Relaxed structures from a DFT study of one H2 molecule in organosilicate glass (SiCOH) with two methyl groups to three Si (modelled as Si27C18O45H54)

They can include metastable forms, forms that only their symmetry keeps from distorting, and reference structures, such as a clean host or a free molecule. Many lattices were held, and may come from another functional. Learned potentials proposed many of the starting structures, and made any amorphous part.

A cell of the film with one added H2 (18 C, 56 H, 45 O and 27 Si atoms), relaxed in r2SCAN+rVV10:
146
Lattice="12.579 0.0609 0.2249 0.062 11.8359 0.0011 0.2299 -0.0009 12.4264" pbc="T T T"
O 0.942 9.709 0.121
H 7.349 8.202 0.332
Si 2.473 9.218 0.341
O 8.173 11.191 0.299
O 11.946 0.111 0.43
H 2.93 4.246 0.386
C 6.489 8.874 0.43
Si 4.351 11.746 0.498
H 9.01 6.002 0.668
O 3.373 10.497 0.765
Si 2.178 1.996 1.014
O 3.631 1.274 1.065
H 6.005 6.13 1.138
H 5.742 8.382 1.061
C 10.839 9.434 1.13
Si 12.312 10.516 1.127
H 11.577 2.996 1.241
C 2.364 3.806 1.212
Si 7.008 10.473 1.183
H 1.383 4.292 1.261
H 5.509 4.44 1.331
H 10.647 6.226 1.301
O 5.75 11.508 1.265
H 2.107 7.018 1.407
H 9.841 4.662 1.472
C 9.684 5.744 1.492
H 9.957 9.974 1.48
H 4.368 5.744 1.684
C 2.551 7.976 1.698
C 5.415 5.446 1.756
H 11.001 8.565 1.775
H 3.578 7.792 2.026
H 2.893 4.016 2.145
O 1.218 1.425 2.183
O 0.223 10.811 2.429
H 9.011 1.864 2.494
H 1.999 8.354 2.567
O 7.601 10.254 2.679
O 8.488 7.792 3.049
Si 0.431 0.401 3.141
Si 8.966 6.242 3.108
O 7.675 5.296 3.443
Si 6.044 5.426 3.481
C 8.831 1.705 3.564
H 8.422 0.697 3.675
O 11.61 1.16 3.767
Si 8.186 9.219 3.785
H 10.508 10.04 3.841
H 8.072 2.428 3.882
H 2.807 5.381 3.863
H 1.052 5.353 4.149
O 5.424 4.16 4.287
O 10.054 6.054 4.316
O 5.655 6.785 4.311
O 1.342 0.13 4.451
Si 10.395 1.952 4.488
O 10.782 3.541 4.548
C 2.032 5.403 4.634
C 9.715 9.858 4.572
O 7.027 8.962 4.913
H 4.962 1.283 5.138
H 2.111 6.372 5.141
H 9.546 10.781 5.133
O 1.933 2.583 5.192
H 10.079 9.099 5.275
Si 10.324 4.861 5.378
H 6.647 1.641 5.548
Si 6.365 7.614 5.515
Si 1.577 1.098 5.724
C 5.607 1.817 5.842
Si 5.281 3.618 5.827
Si 2.256 4.046 5.854
O 10.297 1.441 6.042
O 8.98 4.528 6.225
O 7.54 6.715 6.183
O 3.794 4.008 6.397
O 11.516 5.298 6.392
H 7.367 11.047 6.439
O 0.233 1.094 6.605
O 5.276 7.956 6.647
O 2.766 0.542 6.658
H 5.464 1.38 6.833
O 6.37 4.397 6.757
Si 7.719 5.278 6.941
H 12.623 7.921 6.914
H 11.611 9.368 6.865
O 1.218 4.239 7.108
O 4.068 10.176 7.23
Si 11.332 1.578 7.282
H 8.753 10.364 7.303
C 7.97 11.128 7.349
H 8.395 0.27 7.354
C 12.038 8.61 7.531
Si 12.211 4.519 7.66
Si 2.913 11.181 7.742
O 11.413 3.1 7.818
O 1.507 10.406 7.798
Si 4.84 8.907 7.871
H 11.21 8.048 7.975
O 10.82 0.569 8.429
Si 0.474 9.417 8.567
C 8.036 5.548 8.73
O 6.12 9.444 8.707
H 4.119 2.862 8.834
O 3.867 8.08 8.847
Si 6.917 10.87 8.821
O 5.797 0.272 8.949
H 8.848 6.269 8.871
H 8.309 4.617 9.238
C 12.035 5.417 9.248
H 7.144 5.958 9.217
O 3.271 11.754 9.212
H 12.537 6.387 9.255
H 2.459 5.452 9.435
H 10.979 5.562 9.497
O 1.312 8.388 9.507
O 12.077 10.383 9.729
Si 4.505 0.674 9.858
C 4.252 2.493 9.858
Si 11.4 11.841 9.86
H 12.481 4.803 10.037
Si 2.76 7.828 10.008
H 7.929 2.069 10.109
O 7.778 10.799 10.198
H 5.101 3.025 10.299
C 2.675 6.022 10.344
O 12.407 1.083 10.443
H 3.347 2.746 10.418
H 9.255 8.543 10.418
H 9.892 8.156 10.465
H 3.64 5.677 10.732
O 10.148 11.721 10.857
C 7.905 1.686 11.135
H 1.907 5.785 11.088
Si 8.574 11.782 11.223
O 4.78 0.067 11.338
O 3.228 8.631 11.344
H 6.875 1.754 11.5
H 8.518 2.344 11.76
H 6.286 9.019 11.861
Si 12.664 1.409 12.018
O 1.682 1.614 12.018
H 11.988 3.794 12.095
H 10.622 2.709 12.384
H 10.862 9.083 12.541
C 11.687 2.864 12.586

A cell of the film with one added H2 (18 C, 56 H, 45 O and 27 Si atoms), relaxed in r2SCAN+rVV10:
146
Lattice="12.1381 -0.1756 0.0355 -0.1779 12.2876 0.3125 0.0369 0.3095 12.2571" pbc="T T T"
H 10.802 5.143 0.304
C 4.438 10.598 0.526
H 9.274 3.137 0.641
H 3.975 9.604 0.562
O 1.93 11.826 0.643
C 9.839 2.221 0.825
O 4.136 1.039 1.048
H 9.126 1.408 1
Si 10.661 9.323 0.986
H 5.437 10.53 0.964
O 7.115 4.542 1.097
O 4.649 6.821 1.222
Si 5.54 1.789 1.271
H 11.979 4.315 1.321
C 11.322 5.186 1.265
H 8.284 8.9 1.335
O 11.724 10.538 1.253
H 8.618 10.639 1.312
Si 0.131 6.916 1.438
Si 3.357 11.808 1.391
O 11.234 7.975 1.674
C 8.993 9.67 1.657
O 6.661 0.718 1.769
H 10.406 2.364 1.751
H 2.818 3.893 1.8
H 2.452 4.485 2.067
H 10.568 5.103 2.056
O 5.451 2.974 2.383
Si 6.542 4.187 2.602
H 8.985 9.685 2.75
O 1.056 6.76 2.764
Si 4.948 6.797 2.802
O 3.149 11.467 2.966
O 5.761 5.468 3.213
O 5.848 8.091 3.186
O 6.429 10.656 3.217
O 8.653 -0.001 3.318
H 8.482 2.864 3.334
O 2.172 9.072 3.346
Si 6.874 12.202 3.43
H 11.479 11.876 3.518
O 3.56 6.825 3.624
C 7.901 3.704 3.728
Si 2.095 7.5 3.744
H 0.691 1.374 3.927
H 8.582 4.546 3.892
Si 5.871 9.416 4.101
Si 2.94 10.307 4.061
H 10.949 10.297 4.077
H 2.288 2.091 4.172
H 0.849 3.112 4.253
O 6.308 0.534 4.413
H 10.88 5.979 4.354
C 11.066 11.344 4.378
C 1.243 2.119 4.502
O 4.375 9.769 4.603
H 7.503 3.4 4.701
H 10.779 7.707 4.714
Si 9.454 12.025 4.92
C 10.892 6.715 5.164
H 11.801 11.361 5.188
O 1.591 7.37 5.265
O 2.126 10.851 5.338
O 9.749 1.164 5.379
O 6.813 9.207 5.394
H 10.021 6.534 5.803
O 4.2 0.126 5.925
O 8.746 10.934 5.9
Si 5.795 0.363 5.957
H 10.127 4.158 5.999
Si 0.316 6.793 6.099
Si 1.156 1.857 6.323
H 5.713 2.753 6.47
O 0.661 5.249 6.487
Si 7.451 10.198 6.536
Si 2.679 11.611 6.684
O 1.748 0.42 6.797
Si 10.184 1.853 6.791
H 3.787 5.541 6.769
C 6.151 1.869 6.945
C 9.699 3.624 6.851
H 8.617 3.782 6.851
O 6.342 11.334 6.919
O 11.788 1.738 6.958
O 2.027 3.037 7.036
H 7.223 2.023 7.083
O 0.197 7.699 7.436
Si 1.688 4.541 7.544
H 8.686 8.45 7.64
C 3.253 5.497 7.725
H 3.718 9.667 7.736
H 10.115 4.07 7.762
H 5.697 1.767 7.938
O 9.449 1.026 7.982
C 7.922 9.163 7.968
C 2.995 10.428 8.047
H 3.054 6.524 8.051
H 7.059 8.597 8.326
H 2.071 9.925 8.345
H 3.916 5.032 8.465
H 8.337 9.742 8.797
O 0.858 4.446 8.942
H 3.393 10.942 8.929
H 9.725 6.914 9.017
Si 12.047 7.726 9.047
O 11.774 9.321 9.254
Si 9.448 0.39 9.468
H 7.204 4.21 9.589
H 10.839 5.654 9.585
C 10.613 6.724 9.63
H 6.98 11.803 9.575
O 10.104 11.277 9.738
O 1.268 7.507 9.813
H 2.107 1.78 10.001
H 6.336 7.68 10.128
H 7.192 1.025 10.194
H 3.354 3.028 10.171
C 7.54 12.368 10.328
H 8.14 5.448 10.438
Si 11.234 10.328 10.384
O 10.184 1.415 10.485
Si 1.127 3.981 10.477
C 7.715 4.444 10.531
C 2.403 2.665 10.577
H 8.541 3.735 10.644
H 10.36 6.987 10.662
O 0.3 11.414 10.966
O 11.829 3.355 11.13
Si 1.865 6.894 11.178
O 3.448 7.203 11.181
C 6.198 7.912 11.188
O 1.612 5.305 11.293
H 5.97 8.978 11.276
H 7.523 11.8 11.265
H 2.584 2.36 11.611
O 5.212 5.282 11.625
O 10.601 9.458 11.613
Si 11.009 2.081 11.709
H 7.152 7.727 11.695
H 4.572 11.187 11.728
Si 6.519 4.347 11.919
Si 4.863 6.86 11.888
O 6.045 2.79 12.131
O 12.099 1.019 12.279
O 1.139 7.602 12.441
Si 0.433 12.015 12.477

A cell of the film with one added H2 (18 C, 56 H, 45 O and 27 Si atoms), relaxed in r2SCAN+rVV10:
146
Lattice="12.1381 -0.1756 0.0355 -0.1779 12.2876 0.3125 0.0369 0.3095 12.2571" pbc="T T T"
H 10.816 5.123 0.31
C 4.42 10.603 0.52
H 9.265 3.149 0.6
H 3.958 9.609 0.552
O 1.911 11.826 0.649
C 9.815 2.223 0.787
H 9.087 1.419 0.943
Si 10.656 9.3 0.997
H 5.42 10.535 0.955
O 4.115 1.039 1.056
O 7.095 4.543 1.09
O 4.625 6.806 1.227
Si 5.514 1.799 1.274
H 12.01 4.299 1.311
C 11.345 5.165 1.267
O 11.713 10.52 1.26
H 8.605 10.602 1.336
Si 0.142 6.9 1.443
H 8.285 8.861 1.364
Si 3.339 11.808 1.395
H 10.366 2.351 1.724
O 11.237 7.954 1.681
C 8.99 9.637 1.679
O 6.643 0.735 1.77
H 10.598 5.069 2.063
O 5.423 2.989 2.381
Si 6.529 4.19 2.598
O 1.067 6.745 2.768
Si 4.943 6.8 2.803
H 8.99 9.654 2.772
O 3.134 11.46 2.968
O 5.766 5.478 3.217
O 5.842 8.101 3.169
O 6.416 10.668 3.212
O 8.643 0.007 3.306
H 8.457 2.845 3.331
O 2.162 9.063 3.356
Si 6.863 12.214 3.425
H 11.475 11.868 3.5
O 3.565 6.828 3.641
C 7.89 3.697 3.719
Si 2.095 7.49 3.754
H 0.671 1.37 3.939
H 8.582 4.532 3.869
Si 5.863 9.423 4.091
Si 2.93 10.301 4.064
H 10.939 10.292 4.062
H 2.288 2.047 4.176
H 0.872 3.104 4.264
O 6.3 0.543 4.412
H 10.881 5.957 4.356
C 11.057 11.339 4.36
C 1.245 2.102 4.51
O 4.37 9.769 4.601
H 7.493 3.411 4.698
H 10.777 7.685 4.712
Si 9.449 12.025 4.904
C 10.888 6.693 5.165
H 11.791 11.356 5.172
O 1.585 7.355 5.273
O 2.121 10.845 5.343
O 9.755 1.163 5.363
O 6.81 9.207 5.38
H 10.015 6.512 5.8
O 4.194 0.125 5.926
O 8.739 10.936 5.883
Si 5.788 0.364 5.956
H 10.112 4.151 6.024
Si 0.31 6.776 6.104
H 7.033 6.631 6.165
Si 1.155 1.843 6.332
H 5.71 2.754 6.476
O 0.658 5.233 6.495
Si 7.447 10.199 6.525
H 7.126 6.04 6.609
Si 2.677 11.603 6.689
O 1.743 0.406 6.809
Si 10.181 1.835 6.786
H 3.795 5.518 6.757
C 9.684 3.602 6.868
H 8.602 3.75 6.862
O 6.337 11.333 6.909
O 11.784 1.728 6.96
C 6.143 1.866 6.951
O 2.027 3.023 7.045
H 7.215 2.017 7.092
O 0.186 7.683 7.44
Si 1.695 4.531 7.547
H 8.686 8.456 7.643
C 3.261 5.486 7.713
H 3.729 9.658 7.728
H 10.091 4.041 7.787
H 5.685 1.764 7.941
O 9.443 0.984 7.959
H 3.064 6.517 8.026
C 7.918 9.169 7.96
C 3.004 10.415 8.046
H 7.054 8.6 8.315
H 2.083 9.906 8.345
H 3.923 5.03 8.459
H 8.324 9.755 8.788
H 3.403 10.926 8.929
O 0.878 4.444 8.953
H 9.726 6.86 8.996
Si 12.035 7.707 9.051
O 11.753 9.301 9.261
Si 9.449 0.384 9.461
H 7.176 4.225 9.58
H 10.846 5.631 9.613
C 10.604 6.699 9.63
H 6.972 11.812 9.607
O 1.258 7.494 9.816
O 10.089 11.262 9.759
H 2.106 1.762 10.035
H 7.202 1.052 10.194
H 3.365 3.005 10.155
H 6.361 7.713 10.16
C 7.543 12.389 10.343
O 10.204 1.433 10.44
H 8.146 5.427 10.443
Si 11.22 10.306 10.394
Si 1.148 3.977 10.486
C 7.697 4.432 10.523
C 2.419 2.656 10.586
H 8.505 3.701 10.622
H 10.328 6.981 10.652
O 0.29 11.39 10.973
O 11.851 3.35 11.14
Si 1.87 6.893 11.18
O 3.45 7.221 11.172
C 6.205 7.927 11.222
O 1.638 5.299 11.304
H 5.981 8.992 11.325
H 7.528 11.841 11.292
H 2.618 2.372 11.623
O 5.203 5.293 11.61
O 10.589 9.436 11.624
Si 11.007 2.079 11.691
H 7.15 7.728 11.742
H 4.55 11.199 11.724
Si 6.5 4.347 11.912
Si 4.858 6.868 11.889
O 6.013 2.795 12.129
O 12.07 0.999 12.276
O 1.145 7.597 12.444
Si 0.416 12 12.481

A cell of the film with one added H2 (18 C, 56 H, 45 O and 27 Si atoms), relaxed in r2SCAN+rVV10:
146
Lattice="12.1381 -0.1756 0.0355 -0.1779 12.2876 0.3125 0.0369 0.3095 12.2571" pbc="T T T"
O 1.093 7.317 0.195
H 10.818 5.131 0.32
H 9.246 3.133 0.648
C 4.409 10.546 0.551
O 1.925 11.83 0.629
H 3.958 9.555 0.684
C 9.819 2.223 0.841
O 4.146 1.028 0.998
H 9.113 1.406 1.025
Si 10.645 9.342 0.973
H 5.426 10.517 0.951
O 7.084 4.567 1.106
O 4.611 6.803 1.237
O 11.716 10.549 1.244
Si 5.538 1.789 1.25
C 11.328 5.196 1.285
H 8.268 8.927 1.314
H 8.607 10.665 1.305
H 11.994 4.334 1.362
Si 0.118 6.939 1.446
Si 3.352 11.804 1.376
C 8.979 9.693 1.644
O 11.205 7.989 1.659
O 6.657 0.719 1.756
H 10.387 2.381 1.764
H 10.566 5.117 2.069
O 5.427 2.97 2.365
Si 6.508 4.189 2.604
H 8.969 9.699 2.736
O 1.033 6.805 2.779
Si 4.919 6.796 2.816
O 3.142 11.497 2.958
O 5.716 5.458 3.23
O 5.832 8.085 3.188
O 6.432 10.645 3.191
O 8.64 0.003 3.313
H 8.453 2.869 3.326
O 2.155 9.108 3.372
Si 6.864 12.195 3.414
H 11.488 11.999 3.501
O 3.535 6.852 3.643
C 7.874 3.708 3.725
Si 2.074 7.533 3.764
H 8.556 4.552 3.877
H 1.001 1.194 3.982
H 10.993 10.375 3.959
Si 5.865 9.421 4.09
Si 2.94 10.345 4.063
H 2.403 2.215 4.311
H 0.79 2.938 4.256
H 10.869 5.999 4.347
C 11.084 11.403 4.324
O 6.274 0.504 4.393
C 1.35 2.046 4.567
O 4.375 9.796 4.593
H 7.487 3.408 4.702
H 10.746 7.715 4.756
Si 9.46 12.021 4.899
H 11.814 11.388 5.14
C 10.873 6.711 5.177
O 1.566 7.395 5.283
O 2.147 10.916 5.34
O 9.724 1.145 5.389
O 6.804 9.216 5.386
H 10.006 6.501 5.812
H 10.215 4.11 5.933
O 8.795 10.885 5.855
O 4.246 0.109 6.02
Si 5.835 0.366 5.965
Si 0.298 6.791 6.109
Si 1.187 1.806 6.387
H 5.694 2.758 6.409
O 0.663 5.247 6.485
Si 7.488 10.189 6.517
Si 2.715 11.587 6.729
Si 10.197 1.831 6.79
C 9.784 3.621 6.811
H 8.709 3.821 6.823
H 3.772 5.517 6.793
O 1.807 0.396 6.905
C 6.217 1.914 6.873
H 7.288 2.12 6.889
O 6.425 11.36 6.922
O 11.793 1.64 6.955
O 1.989 3.026 7.113
O 0.166 7.682 7.454
Si 1.663 4.547 7.572
H 8.718 8.429 7.602
H 10.233 4.082 7.698
C 3.236 5.49 7.748
H 3.795 9.615 7.669
H 5.873 1.837 7.909
C 7.959 9.142 7.941
O 9.428 1.061 7.997
C 2.998 10.293 7.995
H 3.044 6.522 8.059
H 2.088 9.704 8.134
H 7.097 8.576 8.303
H 3.894 5.031 8.496
H 8.383 9.716 8.769
O 0.814 4.492 8.963
H 3.276 10.718 8.963
H 9.694 6.963 9.078
Si 12.029 7.731 9.064
O 11.777 9.331 9.255
Si 9.441 0.397 9.471
H 4.821 0.418 9.614
H 4.145 0.729 9.644
H 7.214 4.251 9.596
H 10.794 5.677 9.612
H 6.983 11.795 9.579
C 10.59 6.751 9.67
O 10.104 11.29 9.706
O 1.253 7.51 9.823
H 2.031 1.806 10.006
H 3.297 3.04 10.139
H 7.188 1 10.229
H 6.333 7.733 10.168
C 7.542 12.351 10.339
Si 11.229 10.348 10.37
O 10.177 1.406 10.504
Si 1.086 4.011 10.494
C 7.717 4.486 10.541
H 8.128 5.497 10.457
C 2.354 2.687 10.572
H 8.551 3.788 10.654
H 10.363 7.011 10.709
O 0.285 11.444 10.957
O 11.79 3.377 11.145
Si 1.851 6.909 11.193
O 3.435 7.212 11.185
C 6.186 7.933 11.234
O 1.588 5.321 11.323
H 7.537 11.764 11.266
H 5.964 8.997 11.353
H 2.559 2.383 11.601
O 5.198 5.293 11.618
O 10.585 9.486 11.599
Si 10.992 2.087 11.726
H 7.135 7.727 11.744
H 4.492 11.055 11.733
Si 6.511 4.367 11.92
Si 4.845 6.867 11.9
O 6.054 2.804 12.12
O 12.098 1.039 12.292
Si 0.424 12.032 12.473

A cell of the film with one added H2 (18 C, 56 H, 45 O and 27 Si atoms), relaxed in r2SCAN+rVV10:
146
Lattice="12.1381 -0.1756 0.0355 -0.1779 12.2876 0.3125 0.0369 0.3095 12.2571" pbc="T T T"
H 10.806 5.142 0.296
C 4.488 10.6 0.51
O 1.988 11.833 0.547
H 9.307 3.13 0.649
H 4.03 9.603 0.552
C 9.875 2.215 0.834
O 4.164 1.04 1.027
H 9.162 1.404 1.02
Si 10.705 9.337 0.974
H 5.483 10.542 0.957
O 7.117 4.562 1.107
C 11.34 5.179 1.25
O 4.6 6.778 1.238
H 8.287 9.114 1.24
O 11.824 10.504 1.229
Si 5.555 1.805 1.266
H 12.009 4.316 1.285
H 8.793 10.809 1.34
Si 3.386 11.809 1.347
Si 0.137 6.914 1.432
C 9.056 9.787 1.632
O 11.225 7.967 1.663
O 6.678 0.743 1.78
H 10.449 2.364 1.755
H 10.598 5.073 2.05
O 5.439 2.995 2.371
Si 6.54 4.197 2.608
H 8.9 6.885 2.687
H 9.011 9.735 2.722
O 1.053 6.755 2.764
Si 4.93 6.792 2.811
O 3.124 11.46 2.912
H 8.224 6.966 2.99
O 5.769 5.481 3.232
O 5.82 8.107 3.158
O 6.437 10.666 3.204
O 8.648 0.012 3.35
H 8.463 2.844 3.321
O 2.167 9.063 3.333
Si 6.873 12.213 3.437
H 11.453 11.808 3.517
C 7.885 3.676 3.736
O 3.554 6.82 3.652
Si 2.086 7.495 3.748
H 8.57 4.506 3.934
H 0.527 1.409 3.975
Si 2.925 10.317 4.024
H 2.157 2.072 4.149
Si 5.857 9.43 4.079
H 10.899 10.248 4.108
H 0.755 3.136 4.312
O 6.283 0.53 4.412
H 10.88 5.961 4.351
C 11.041 11.297 4.391
C 1.13 2.129 4.529
O 4.365 9.8 4.575
H 7.471 3.342 4.693
H 10.756 7.683 4.727
Si 9.447 12.009 4.947
C 10.881 6.688 5.169
H 11.791 11.311 5.187
O 1.571 7.374 5.265
O 2.108 10.874 5.293
O 9.775 1.141 5.411
O 6.792 9.204 5.375
H 10.01 6.489 5.801
O 4.171 0.142 5.923
O 8.72 10.928 5.923
Si 5.768 0.36 5.956
H 10.139 4.138 6.002
Si 0.307 6.776 6.099
Si 1.116 1.848 6.35
H 5.686 2.744 6.484
O 0.667 5.232 6.478
Si 7.415 10.186 6.535
H 3.788 5.518 6.722
Si 2.653 11.61 6.657
O 1.711 0.402 6.784
Si 10.17 1.846 6.827
H 8.607 3.784 6.824
C 6.136 1.86 6.949
C 9.688 3.619 6.852
O 6.302 11.321 6.912
O 11.769 1.736 7.04
O 2.019 3.017 7.043
H 7.208 2.02 7.072
O 0.188 7.672 7.441
Si 1.699 4.531 7.536
H 8.61 8.41 7.645
C 3.27 5.482 7.687
H 3.715 9.661 7.676
H 10.086 4.076 7.766
H 5.696 1.752 7.947
O 9.405 1.035 8.01
H 3.076 6.512 8.006
C 7.86 9.14 7.967
C 2.973 10.4 7.996
H 6.981 8.591 8.318
H 2.055 9.871 8.267
H 3.943 5.024 8.42
H 8.28 9.711 8.799
O 0.884 4.462 8.945
H 3.348 10.9 8.895
H 9.727 6.909 9.034
Si 12.047 7.716 9.05
O 11.773 9.313 9.237
Si 9.438 0.378 9.488
H 7.249 4.233 9.601
H 10.84 5.649 9.601
C 10.616 6.72 9.646
H 6.972 11.782 9.626
O 10.093 11.265 9.72
O 1.272 7.506 9.815
H 2.15 1.79 10.008
H 3.383 3.056 10.153
H 6.423 7.723 10.225
H 7.191 1.001 10.251
Si 11.238 10.329 10.36
C 7.54 12.347 10.374
O 10.195 1.391 10.501
Si 1.149 3.985 10.476
C 7.748 4.474 10.547
H 8.159 5.484 10.458
C 2.441 2.684 10.572
H 8.582 3.776 10.667
H 10.365 6.985 10.678
O 0.304 11.428 10.922
O 11.854 3.335 11.119
Si 1.875 6.898 11.179
O 3.46 7.205 11.171
O 1.619 5.307 11.306
C 6.22 7.931 11.279
H 7.538 11.775 11.309
H 5.985 8.994 11.378
H 2.637 2.391 11.606
O 5.229 5.289 11.615
O 10.627 9.465 11.603
Si 11.034 2.065 11.711
H 4.629 11.178 11.71
H 7.143 7.735 11.839
Si 6.54 4.363 11.924
Si 4.862 6.858 11.902
O 6.075 2.803 12.129
O 12.122 1.001 12.281
O 1.151 7.61 12.442
Si 0.478 12.009 12.437

A cell of the film with one added H2 (18 C, 56 H, 45 O and 27 Si atoms), relaxed in r2SCAN+rVV10:
146
Lattice="12.1381 -0.1756 0.0355 -0.1779 12.2876 0.3125 0.0369 0.3095 12.2571" pbc="T T T"
O 1.118 7.294 0.194
H 10.833 5.115 0.302
C 4.487 10.535 0.504
H 4.034 9.54 0.596
O 1.983 11.781 0.573
H 9.295 3.074 0.696
C 9.895 2.178 0.878
H 5.49 10.496 0.935
O 4.182 1.002 0.963
Si 10.681 9.329 0.959
H 9.212 1.349 1.09
O 7.139 4.524 1.105
Si 5.568 1.766 1.237
O 4.697 6.814 1.207
O 11.77 10.521 1.22
H 12.009 4.315 1.343
C 11.342 5.177 1.268
H 8.291 8.972 1.302
H 8.676 10.7 1.307
Si 3.405 11.771 1.33
Si 0.133 6.917 1.438
O 11.223 7.97 1.649
C 9.024 9.715 1.635
O 6.679 0.704 1.773
H 10.487 2.356 1.782
H 10.579 5.094 2.051
O 5.44 2.955 2.342
Si 6.536 4.159 2.595
H 9.017 9.712 2.727
O 1.045 6.776 2.774
Si 4.964 6.781 2.793
O 3.193 11.456 2.909
O 5.754 5.44 3.207
O 5.867 8.065 3.202
O 6.457 10.626 3.194
H 8.453 2.813 3.348
O 2.189 9.076 3.335
O 8.633 0.007 3.373
Si 6.863 12.179 3.436
H 11.454 11.876 3.491
O 3.563 6.819 3.592
C 7.875 3.656 3.738
Si 2.107 7.505 3.736
H 8.563 4.492 3.911
H 0.55 1.435 3.994
Si 2.966 10.32 4.024
Si 5.888 9.405 4.096
H 10.932 10.295 4.053
H 2.214 2.005 4.183
O 6.233 0.468 4.401
H 0.871 3.144 4.35
H 10.915 5.937 4.361
C 11.059 11.339 4.358
C 1.189 2.116 4.558
O 4.392 9.776 4.587
H 7.463 3.356 4.705
H 10.811 7.665 4.712
Si 9.462 12.014 4.949
H 11.817 11.349 5.147
C 10.928 6.675 5.167
O 1.621 7.373 5.264
O 2.15 10.91 5.275
O 9.778 1.143 5.423
O 6.823 9.213 5.396
H 10.062 6.495 5.811
O 8.778 10.911 5.93
O 4.205 0.102 6.045
Si 5.795 0.343 5.975
H 10.183 4.131 5.982
Si 0.358 6.765 6.096
Si 1.145 1.824 6.378
H 5.662 2.735 6.439
O 0.726 5.224 6.474
Si 7.468 10.185 6.55
Si 2.661 11.573 6.688
O 1.726 0.373 6.818
Si 10.19 1.849 6.834
C 9.735 3.629 6.844
H 8.658 3.812 6.828
H 3.85 5.466 6.814
C 6.203 1.889 6.876
H 7.274 2.096 6.851
O 6.375 11.335 6.94
O 11.788 1.714 7.043
O 2.039 2.993 7.085
O 0.23 7.661 7.439
Si 1.719 4.513 7.562
H 8.655 8.395 7.639
H 10.152 4.092 7.747
C 3.296 5.448 7.759
H 2.156 9.471 7.804
H 5.902 1.804 7.925
H 3.888 9.823 7.871
O 9.419 1.062 8.028
C 7.917 9.131 7.975
C 2.89 10.267 7.958
H 3.103 6.484 8.059
H 7.039 8.59 8.336
H 3.937 4.99 8.521
H 8.354 9.694 8.803
O 0.862 4.456 8.947
H 9.74 6.907 9.02
Si -0.072 7.883 9.009
H 2.764 10.651 8.974
O 11.787 9.303 9.23
Si 9.443 0.363 9.487
H 7.277 4.196 9.596
H 10.846 5.641 9.587
C 10.628 6.713 9.63
H 6.991 11.751 9.571
H 4.464 12.452 9.63
H 4.206 0.668 9.653
O 10.122 11.267 9.69
O 1.281 7.496 9.824
H 2.08 1.779 10.017
H 6.297 7.63 10.066
H 3.331 3.028 10.164
H 7.183 0.928 10.26
Si 11.248 10.321 10.348
C 7.547 12.29 10.346
H 8.158 5.478 10.439
O 10.171 1.352 10.544
Si 1.106 3.977 10.482
C 7.769 4.46 10.54
C 2.385 2.666 10.585
H 8.619 3.783 10.669
H 10.379 6.98 10.663
O 0.315 11.411 10.925
O 11.804 3.333 11.112
C 6.186 7.892 11.122
Si 1.866 6.878 11.191
O 3.454 7.152 11.187
H 5.938 8.956 11.185
O 1.577 5.294 11.319
H 7.546 11.678 11.255
H 2.578 2.368 11.618
O 5.246 5.257 11.622
H 7.157 7.742 11.607
O 10.613 9.465 11.586
Si 11.028 2.046 11.729
H 4.606 11.075 11.694
Si 6.563 4.335 11.917
Si 4.884 6.834 11.873
O 6.108 2.77 12.109
O 12.159 1.008 12.266
Si 0.475 11.997 12.439
